Relaxed structures from a DFT study of interstitial Li at the threading edge (a-type) dislocation in GaN (P63mc)

They can include metastable forms and reference structures, such as a clean host or a free molecule. Learned potentials proposed many of the starting structures, and made any amorphous part.

The defect in the dipole's cell (Ga340LiN340, charge +3), relaxed in r2SCAN:
681
Lattice="27.1054 0 -0.0001 1.511 27.6512 -0.0001 0 0 10.3674" pbc="T T T"
Ga 16.188 1.606 -0.001
Ga 22.857 1.597 -0.001
Ga 12.82 1.764 0.001
Ga 26.245 1.75 0.002
Ga 2.555 1.929 0.005
Ga 9.425 1.94 0.005
Ga 5.994 2.108 0.005
Ga 4.123 4.715 0.013
Ga 7.863 4.734 0.013
Ga 1.94 7.349 0.011
Ga 10.046 7.399 0.01
Ga 24.161 9.844 -0.001
Ga 27.187 10.043 0.003
Ga 11.901 10.13 0.002
Ga 3 10.385 0.008
Ga 8.98 10.426 0.008
Ga 5.989 10.596 0.004
Ga 1.438 13.063 0.001
Ga 10.531 13.13 0.001
Ga 4.447 13.281 0.006
Ga 7.518 13.302 0.006
Ga 12.079 15.864 0
Ga 2.894 15.982 0.002
Ga 9.048 16.023 0.002
Ga 5.969 16.067 0.003
Ga 16.72 18.41 0.003
Ga 25.335 18.476 0.004
Ga 13.691 18.604 0.001
Ga 1.277 18.688 0.002
Ga 4.38 18.803 0.002
Ga 7.506 18.822 0.001
Ga 10.619 18.751 0.001
Ga 5.897 21.565 -0.001
Ga 21.03 23.691 0.006
Ga 17.514 23.892 0.005
Ga 24.555 23.914 0.006
Ga 14.129 24.083 0
Ga 27.961 24.11 0.001
Ga 4.203 24.25 0
Ga 10.8 24.232 -0.001
Ga 7.505 24.289 0
Ga 19.341 26.486 0
Ga 22.72 26.488 0
Ga 15.935 26.659 0.003
Ga 26.143 26.666 0.003
Ga 2.447 26.846 0.002
Ga 12.548 26.841 0.002
Ga 5.835 26.993 0.002
Ga 9.173 26.991 0.001
N 17.974 9.807 1.942
N 21.077 9.77 1.941
N 14.901 9.947 1.945
N 24.173 9.85 1.943
N 27.215 10.047 1.947
N 11.871 10.139 1.948
N 3.036 10.377 1.94
N 8.94 10.42 1.94
N 5.986 10.66 1.922
N 19.524 12.548 1.933
N 22.573 12.57 1.933
N 16.501 12.696 1.937
N 25.581 12.769 1.938
N 13.506 12.91 1.943
N 1.433 13.067 1.939
N 10.532 13.136 1.94
N 4.436 13.301 1.936
N 7.526 13.321 1.936
N 21.035 15.272 1.922
N 18.049 15.416 1.924
N 24.015 15.464 1.924
N 15.083 15.68 1.941
N 26.968 15.783 1.94
N 12.087 15.879 1.941
N 2.882 15.995 1.939
N 9.058 16.035 1.94
N 5.968 16.074 1.941
N 19.604 18.082 1.884
N 22.447 18.109 1.887
N 16.701 18.433 1.944
N 25.35 18.495 1.945
N 13.681 18.622 1.943
N 1.283 18.7 1.942
N 4.384 18.807 1.944
N 7.509 18.826 1.944
N 10.62 18.761 1.944
N 18.664 21.127 1.914
N 23.394 21.154 1.913
N 15.459 21.319 1.929
N 26.61 21.364 1.929
N 2.697 21.496 1.946
N 9.106 21.546 1.949
N 12.294 21.458 1.946
N 5.904 21.561 1.949
N 19.519 1.522 1.964
N 16.192 1.58 1.965
N 22.855 1.568 1.965
N 12.816 1.744 1.966
N 26.25 1.725 1.965
N 2.563 1.916 1.972
N 9.417 1.931 1.973
N 5.994 2.091 1.981
N 17.88 4.271 1.958
N 21.162 4.257 1.958
N 24.471 4.33 1.961
N 14.584 4.366 1.961
N 0.732 4.491 1.966
N 11.238 4.531 1.967
N 4.172 4.712 1.985
N 7.812 4.732 1.985
N 19.522 7.002 1.951
N 22.734 7.024 1.952
N 16.318 7.067 1.952
N 25.96 7.138 1.955
N 13.112 7.206 1.956
N 2.108 7.354 1.972
N 9.874 7.407 1.972
N 5.213 7.801 1.972
N 6.775 7.813 1.973
N 21.03 23.616 1.994
N 17.507 23.864 1.973
N 24.563 23.883 1.972
N 14.12 24.071 1.96
N 27.971 24.092 1.96
N 4.206 24.234 1.959
N 10.799 24.22 1.959
N 7.506 24.278 1.959
N 19.348 26.448 1.972
N 22.713 26.448 1.972
N 15.937 26.631 1.966
N 26.142 26.632 1.966
N 2.449 26.822 1.964
N 12.547 26.822 1.964
N 5.833 26.976 1.967
N 9.176 26.976 1.968
Ga 17.849 0.665 2.591
Ga 21.19 0.664 2.591
Ga 14.473 0.821 2.593
Ga 24.582 0.82 2.593
Ga 0.887 1.002 2.596
Ga 11.084 1.005 2.595
Ga 4.306 1.169 2.595
Ga 7.68 1.17 2.595
Ga 16.219 3.43 2.591
Ga 19.518 3.372 2.59
Ga 22.825 3.415 2.591
Ga 12.886 3.58 2.593
Ga 26.177 3.558 2.593
Ga 2.478 3.747 2.6
Ga 9.501 3.764 2.6
Ga 5.994 3.954 2.603
Ga 17.907 6.114 2.59
Ga 21.132 6.099 2.59
Ga 14.687 6.208 2.589
Ga 24.368 6.168 2.59
Ga 0.522 6.319 2.583
Ga 11.453 6.365 2.581
Ga 3.831 6.526 2.585
Ga 8.159 6.548 2.585
Ga 19.517 8.839 2.591
Ga 16.4 8.908 2.592
Ga 22.647 8.86 2.592
Ga 25.753 8.973 2.594
Ga 13.325 9.05 2.593
Ga 1.694 9.183 2.597
Ga 10.295 9.243 2.596
Ga 4.608 9.557 2.572
Ga 7.379 9.575 2.571
Ga 17.976 11.636 2.591
Ga 21.055 11.596 2.59
Ga 24.13 11.68 2.592
Ga 14.943 11.791 2.591
Ga 27.149 11.894 2.592
Ga 11.947 11.997 2.592
Ga 3.004 12.213 2.591
Ga 8.975 12.256 2.591
Ga 5.987 12.431 2.596
Ga 19.506 14.355 2.592
Ga 22.576 14.377 2.593
Ga 16.492 14.525 2.589
Ga 25.584 14.599 2.59
Ga 13.521 14.762 2.59
Ga 1.436 14.905 2.592
Ga 10.529 14.975 2.591
Ga 4.445 15.114 2.595
Ga 7.508 15.135 2.595
Ga 21.033 17.04 2.596
Ga 18.038 17.21 2.593
Ga 24.025 17.258 2.594
Ga 15.116 17.524 2.593
Ga 26.945 17.619 2.595
Ga 12.107 17.719 2.59
Ga 2.865 17.821 2.593
Ga 5.953 17.9 2.592
Ga 9.05 17.863 2.591
Ga 16.891 20.268 2.582
Ga 25.167 20.326 2.582
Ga 1.152 20.527 2.584
Ga 13.819 20.457 2.583
Ga 4.321 20.636 2.587
Ga 10.675 20.593 2.586
Ga 7.503 20.657 2.588
Ga 19.152 22.912 2.612
Ga 22.912 22.934 2.611
Ga 15.735 23.133 2.591
Ga 26.342 23.174 2.591
Ga 2.577 23.322 2.588
Ga 12.416 23.287 2.588
Ga 5.869 23.392 2.589
Ga 9.138 23.378 2.588
Ga 21.03 25.537 2.586
Ga 17.594 25.711 2.589
Ga 24.475 25.726 2.589
Ga 14.196 25.903 2.591
Ga 27.894 25.921 2.591
Ga 4.171 26.069 2.591
Ga 7.505 26.116 2.592
Ga 10.831 26.057 2.591
Ga 19.59 19.74 2.722
Ga 22.466 19.768 2.723
N 17.908 6.12 4.543
N 21.128 6.107 4.543
N 14.699 6.211 4.543
N 24.355 6.177 4.543
N 0.465 6.313 4.537
N 11.51 6.353 4.537
N 3.688 6.505 4.541
N 8.3 6.527 4.541
N 19.515 8.836 4.535
N 16.396 8.898 4.535
N 22.647 8.856 4.535
N 13.324 9.031 4.536
N 25.754 8.961 4.536
N 1.693 9.161 4.54
N 10.302 9.219 4.54
N 4.586 9.563 4.512
N 7.41 9.586 4.511
N 17.966 11.624 4.53
N 21.057 11.588 4.529
N 24.144 11.666 4.53
N 14.925 11.766 4.532
N 27.174 11.866 4.534
N 11.927 11.966 4.537
N 3.018 12.194 4.525
N 8.965 12.239 4.526
N 5.989 12.402 4.519
N 19.499 14.348 4.522
N 22.589 14.369 4.522
N 16.471 14.5 4.526
N 25.611 14.572 4.526
N 13.5 14.732 4.533
N 1.458 14.88 4.53
N 10.512 14.952 4.532
N 4.456 15.092 4.529
N 7.499 15.113 4.529
N 21.037 17.049 4.505
N 18.025 17.195 4.515
N 24.044 17.242 4.516
N 15.103 17.5 4.534
N 26.961 17.597 4.533
N 12.094 17.699 4.535
N 2.876 17.805 4.534
N 9.04 17.848 4.535
N 5.954 17.888 4.534
N 19.633 19.808 4.524
N 22.429 19.837 4.525
N 16.846 20.261 4.526
N 25.216 20.322 4.526
N 1.175 20.525 4.538
N 13.795 20.45 4.539
N 4.328 20.637 4.54
N 10.664 20.59 4.54
N 7.5 20.658 4.541
N 5.868 23.41 4.55
N 9.136 23.395 4.55
N 17.844 0.688 4.559
N 21.194 0.69 4.559
N 14.466 0.854 4.556
N 24.588 0.858 4.556
N 0.894 1.047 4.559
N 11.075 1.043 4.559
N 4.314 1.215 4.566
N 7.672 1.214 4.566
N 16.214 3.449 4.552
N 19.518 3.389 4.551
N 22.828 3.438 4.552
N 12.881 3.604 4.555
N 26.181 3.588 4.554
N 2.487 3.788 4.567
N 9.492 3.801 4.567
N 5.994 4.028 4.584
N 19.156 22.904 4.581
N 22.911 22.933 4.58
N 15.737 23.146 4.56
N 26.341 23.193 4.559
N 2.577 23.344 4.552
N 12.415 23.304 4.552
N 21.031 25.565 4.565
N 17.591 25.744 4.557
N 24.479 25.765 4.556
N 14.191 25.937 4.555
N 27.897 25.961 4.555
N 4.176 26.105 4.556
N 7.504 26.145 4.556
N 10.825 26.09 4.556
Ga 19.519 1.547 5.183
Ga 16.188 1.608 5.183
Ga 22.857 1.599 5.183
Ga 12.818 1.767 5.185
Ga 26.247 1.754 5.185
Ga 2.558 1.937 5.186
Ga 9.421 1.948 5.185
Ga 5.994 2.103 5.189
Ga 17.881 4.286 5.18
Ga 21.159 4.274 5.18
Ga 24.46 4.347 5.181
Ga 14.594 4.378 5.181
Ga 0.707 4.492 5.186
Ga 11.262 4.528 5.185
Ga 4.144 4.696 5.205
Ga 7.84 4.714 5.206
Ga 19.52 7.007 5.179
Ga 22.717 7.029 5.179
Ga 16.333 7.068 5.179
Ga 25.905 7.139 5.181
Ga 13.168 7.202 5.179
Ga 1.914 7.341 5.183
Ga 10.073 7.395 5.183
Ga 17.972 9.799 5.181
Ga 21.073 9.766 5.181
Ga 24.164 9.843 5.183
Ga 14.906 9.933 5.182
Ga 27.194 10.038 5.188
Ga 11.897 10.129 5.187
Ga 2.993 10.411 5.189
Ga 8.989 10.456 5.189
Ga 5.99 10.658 5.208
Ga 19.518 12.537 5.183
Ga 22.578 12.559 5.184
Ga 16.487 12.674 5.182
Ga 25.594 12.749 5.184
Ga 13.497 12.889 5.181
Ga 1.441 13.062 5.184
Ga 10.53 13.132 5.185
Ga 4.447 13.298 5.192
Ga 7.519 13.319 5.192
Ga 21.037 15.264 5.18
Ga 18.026 15.39 5.186
Ga 24.041 15.438 5.187
Ga 15.064 15.651 5.18
Ga 26.99 15.761 5.182
Ga 12.073 15.862 5.183
Ga 2.897 15.984 5.186
Ga 9.048 16.027 5.186
Ga 5.97 16.072 5.187
Ga 19.581 18.059 5.204
Ga 22.475 18.085 5.204
Ga 16.679 18.405 5.177
Ga 25.374 18.472 5.177
Ga 13.666 18.605 5.184
Ga 1.299 18.69 5.186
Ga 4.389 18.805 5.185
Ga 7.506 18.825 5.185
Ga 10.609 18.753 5.185
Ga 18.472 21.117 5.184
Ga 23.582 21.152 5.186
Ga 15.404 21.318 5.196
Ga 26.664 21.37 5.196
Ga 2.715 21.506 5.185
Ga 12.273 21.462 5.185
Ga 5.907 21.569 5.184
Ga 9.1 21.552 5.184
Ga 21.033 23.714 5.208
Ga 17.488 23.914 5.192
Ga 24.583 23.939 5.193
Ga 14.109 24.101 5.186
Ga 27.981 24.129 5.186
Ga 10.793 24.24 5.184
Ga 4.211 24.258 5.184
Ga 7.505 24.295 5.184
Ga 19.337 26.488 5.186
Ga 22.725 26.491 5.186
Ga 15.928 26.667 5.186
Ga 26.15 26.674 5.186
Ga 12.542 26.85 5.186
Ga 2.453 26.856 5.186
Ga 5.836 26.997 5.186
Ga 9.173 26.995 5.185
Ga 4.612 7.896 5.288
Ga 7.379 7.92 5.288
Li 21.021 20.779 5.273
N 19.519 1.523 7.147
N 16.191 1.582 7.149
N 22.855 1.569 7.148
N 12.814 1.746 7.149
N 26.251 1.727 7.149
N 17.88 4.272 7.142
N 21.163 4.258 7.142
N 24.472 4.331 7.144
N 14.584 4.367 7.145
N 19.522 7.003 7.134
N 22.735 7.025 7.135
N 16.317 7.068 7.135
N 25.963 7.139 7.137
N 13.108 7.207 7.138
N 2.114 7.36 7.131
N 9.867 7.413 7.131
N 5.21 7.796 7.112
N 6.78 7.808 7.112
N 17.974 9.808 7.126
N 21.077 9.772 7.125
N 14.899 9.946 7.128
N 24.174 9.851 7.126
N 27.218 10.046 7.129
N 11.869 10.138 7.13
N 3.039 10.375 7.113
N 8.938 10.419 7.113
N 5.987 10.656 7.114
N 19.524 12.553 7.117
N 22.574 12.574 7.117
N 16.498 12.695 7.122
N 25.584 12.767 7.122
N 13.504 12.909 7.126
N 1.436 13.065 7.122
N 10.531 13.134 7.122
N 4.437 13.297 7.121
N 7.525 13.318 7.121
N 21.036 15.283 7.099
N 18.04 15.418 7.118
N 24.025 15.464 7.119
N 15.078 15.678 7.125
N 26.975 15.78 7.123
N 12.084 15.878 7.125
N 2.886 15.992 7.124
N 9.057 16.034 7.124
N 5.969 16.072 7.125
N 19.57 18.09 7.113
N 22.486 18.111 7.112
N 16.681 18.434 7.119
N 25.372 18.495 7.118
N 13.672 18.621 7.127
N 1.293 18.699 7.126
N 4.387 18.806 7.128
N 7.509 18.826 7.129
N 10.616 18.761 7.128
N 18.532 21.145 7.128
N 23.518 21.171 7.129
N 15.446 21.307 7.147
N 26.622 21.352 7.146
N 2.702 21.494 7.137
N 9.105 21.546 7.136
N 12.289 21.456 7.137
N 5.905 21.56 7.136
N 14.117 24.072 7.145
N 27.974 24.093 7.145
N 4.207 24.235 7.144
N 10.798 24.221 7.144
N 7.506 24.279 7.143
N 26.146 26.638 7.15
N 2.449 26.822 7.148
N 12.546 26.822 7.148
N 2.562 1.913 7.152
N 9.418 1.928 7.152
N 5.994 2.091 7.164
N 0.733 4.495 7.152
N 11.236 4.535 7.153
N 4.172 4.704 7.171
N 7.811 4.724 7.171
N 21.03 23.617 7.17
N 17.491 23.886 7.154
N 24.578 23.903 7.154
N 19.348 26.449 7.156
N 22.714 26.45 7.156
N 15.933 26.637 7.15
N 5.833 26.976 7.151
N 9.176 26.975 7.152
Ga 19.887 19.924 7.643
Ga 22.166 19.944 7.643
Ga 17.849 0.666 7.775
Ga 21.19 0.666 7.775
Ga 14.471 0.824 7.778
Ga 24.583 0.823 7.778
Ga 0.885 1 7.781
Ga 11.085 1.002 7.78
Ga 4.306 1.168 7.781
Ga 7.68 1.169 7.781
Ga 16.219 3.43 7.775
Ga 19.518 3.373 7.774
Ga 22.824 3.416 7.775
Ga 12.887 3.581 7.779
Ga 26.176 3.558 7.78
Ga 2.47 3.734 7.792
Ga 9.508 3.752 7.792
Ga 5.994 3.949 7.805
Ga 17.907 6.115 7.774
Ga 21.132 6.1 7.774
Ga 14.688 6.208 7.775
Ga 24.368 6.169 7.775
Ga 0.515 6.32 7.783
Ga 11.459 6.365 7.782
Ga 3.776 6.484 7.812
Ga 8.213 6.508 7.812
Ga 19.518 8.841 7.774
Ga 16.401 8.909 7.776
Ga 22.647 8.861 7.775
Ga 25.753 8.975 7.78
Ga 13.324 9.051 7.78
Ga 1.693 9.187 7.793
Ga 10.297 9.249 7.792
Ga 4.601 9.596 7.824
Ga 7.387 9.615 7.824
Ga 17.977 11.639 7.774
Ga 21.055 11.6 7.773
Ga 24.129 11.683 7.775
Ga 14.942 11.791 7.776
Ga 27.149 11.894 7.779
Ga 11.947 11.997 7.778
Ga 3.002 12.215 7.786
Ga 8.977 12.259 7.787
Ga 5.987 12.436 7.796
Ga 19.508 14.366 7.77
Ga 22.574 14.388 7.771
Ga 16.49 14.527 7.773
Ga 25.586 14.6 7.774
Ga 13.519 14.761 7.773
Ga 1.438 14.904 7.777
Ga 10.528 14.975 7.777
Ga 4.446 15.113 7.782
Ga 7.508 15.135 7.782
Ga 21.035 17.07 7.759
Ga 18.038 17.236 7.77
Ga 24.028 17.282 7.77
Ga 15.114 17.526 7.77
Ga 26.948 17.619 7.772
Ga 12.104 17.718 7.774
Ga 2.869 17.819 7.777
Ga 5.955 17.899 7.777
Ga 9.049 17.862 7.776
Ga 16.929 20.254 7.786
Ga 25.132 20.309 7.787
Ga 1.153 20.523 7.778
Ga 13.819 20.453 7.776
Ga 4.323 20.635 7.775
Ga 10.673 20.592 7.774
Ga 7.503 20.656 7.774
Ga 19.126 22.91 7.772
Ga 22.935 22.932 7.773
Ga 15.735 23.127 7.771
Ga 26.342 23.168 7.772
Ga 2.577 23.321 7.773
Ga 12.416 23.286 7.772
Ga 5.869 23.392 7.773
Ga 9.138 23.378 7.773
Ga 21.03 25.537 7.778
Ga 17.59 25.719 7.779
Ga 24.479 25.734 7.779
Ga 14.196 25.902 7.777
Ga 27.893 25.92 7.778
Ga 4.171 26.068 7.777
Ga 7.505 26.115 7.776
Ga 10.832 26.057 7.776
N 17.844 0.688 9.743
N 21.195 0.69 9.742
N 14.468 0.849 9.741
N 24.585 0.852 9.741
N 0.889 1.036 9.743
N 11.08 1.034 9.743
N 16.215 3.448 9.736
N 19.518 3.389 9.735
N 22.828 3.437 9.736
N 12.885 3.602 9.739
N 26.178 3.585 9.739
N 17.909 6.12 9.727
N 21.127 6.107 9.727
N 14.704 6.211 9.727
N 24.351 6.177 9.727
N 0.455 6.323 9.73
N 11.523 6.363 9.73
N 3.57 6.492 9.724
N 8.425 6.513 9.723
N 19.514 8.836 9.718
N 16.399 8.899 9.719
N 22.645 8.856 9.718
N 13.334 9.035 9.721
N 25.745 8.963 9.72
N 1.669 9.163 9.725
N 10.324 9.219 9.726
N 4.541 9.539 9.713
N 7.449 9.557 9.713
N 17.965 11.624 9.713
N 21.056 11.587 9.712
N 24.142 11.667 9.713
N 14.932 11.774 9.717
N 27.162 11.875 9.719
N 11.936 11.972 9.721
N 3.006 12.191 9.715
N 8.974 12.233 9.716
N 5.988 12.377 9.71
N 19.499 14.342 9.703
N 22.587 14.364 9.703
N 16.487 14.519 9.712
N 25.594 14.591 9.713
N 13.51 14.74 9.718
N 1.447 14.887 9.715
N 10.518 14.955 9.717
N 4.453 15.085 9.715
N 7.498 15.106 9.715
N 21.038 17.004 9.678
N 18.075 17.24 9.703
N 23.996 17.287 9.704
N 15.139 17.513 9.719
N 26.926 17.61 9.718
N 12.111 17.704 9.721
N 2.86 17.807 9.719
N 9.045 17.848 9.72
N 5.949 17.887 9.72
N 20.241 19.859 9.68
N 21.816 19.873 9.68
N 17.113 20.247 9.741
N 24.952 20.304 9.741
N 13.883 20.448 9.732
N 28.197 20.521 9.731
N 4.302 20.636 9.728
N 10.691 20.59 9.728
N 7.501 20.657 9.727
N 19.199 22.931 9.745
N 22.866 22.953 9.745
N 15.769 23.135 9.739
N 26.309 23.18 9.738
N 2.563 23.337 9.735
N 12.429 23.298 9.736
N 5.864 23.406 9.734
N 9.14 23.391 9.734
N 17.598 25.734 9.747
N 24.47 25.753 9.746
N 14.2 25.924 9.741
N 27.888 25.947 9.741
N 4.173 26.099 9.741
N 7.504 26.14 9.74
N 10.829 26.083 9.741
N 4.313 1.21 9.75
N 7.673 1.209 9.75
N 2.474 3.769 9.752
N 9.505 3.783 9.753
N 5.994 4.028 9.773
N 21.03 25.566 9.754
Ga 4.88 7.717 10.29
Ga 7.113 7.734 10.291
Ga 19.645 18.095 10.323
Ga 22.413 18.116 10.325
Ga 18.844 21.104 10.346
Ga 23.213 21.13 10.345
Ga 19.519 1.546 10.366
Ga 17.881 4.286 10.364
Ga 21.159 4.274 10.364
Ga 24.459 4.347 10.364
Ga 14.595 4.378 10.364
Ga 0.705 4.5 10.366
Ga 11.265 4.535 10.365
Ga 19.52 7.007 10.363
Ga 22.715 7.029 10.363
Ga 16.334 7.069 10.362
Ga 25.904 7.141 10.364
Ga 13.169 7.205 10.362
Ga 17.972 9.799 10.364
Ga 21.071 9.765 10.365
Ga 14.912 9.938 10.365
Ga 19.516 12.534 10.364
Ga 22.577 12.556 10.365
Ga 16.494 12.685 10.364
Ga 25.585 12.76 10.366
Ga 13.502 12.894 10.366
Ga 21.036 15.245 10.365
Ga 18.049 15.41 10.358
Ga 24.018 15.458 10.358
Ga 15.074 15.659 10.364
Ga 26.98 15.769 10.366
Ga 15.546 21.296 10.35
Ga 26.525 21.346 10.351
Ga 2.67 21.498 10.365
Ga 9.111 21.548 10.366
Ga 12.321 21.454 10.364
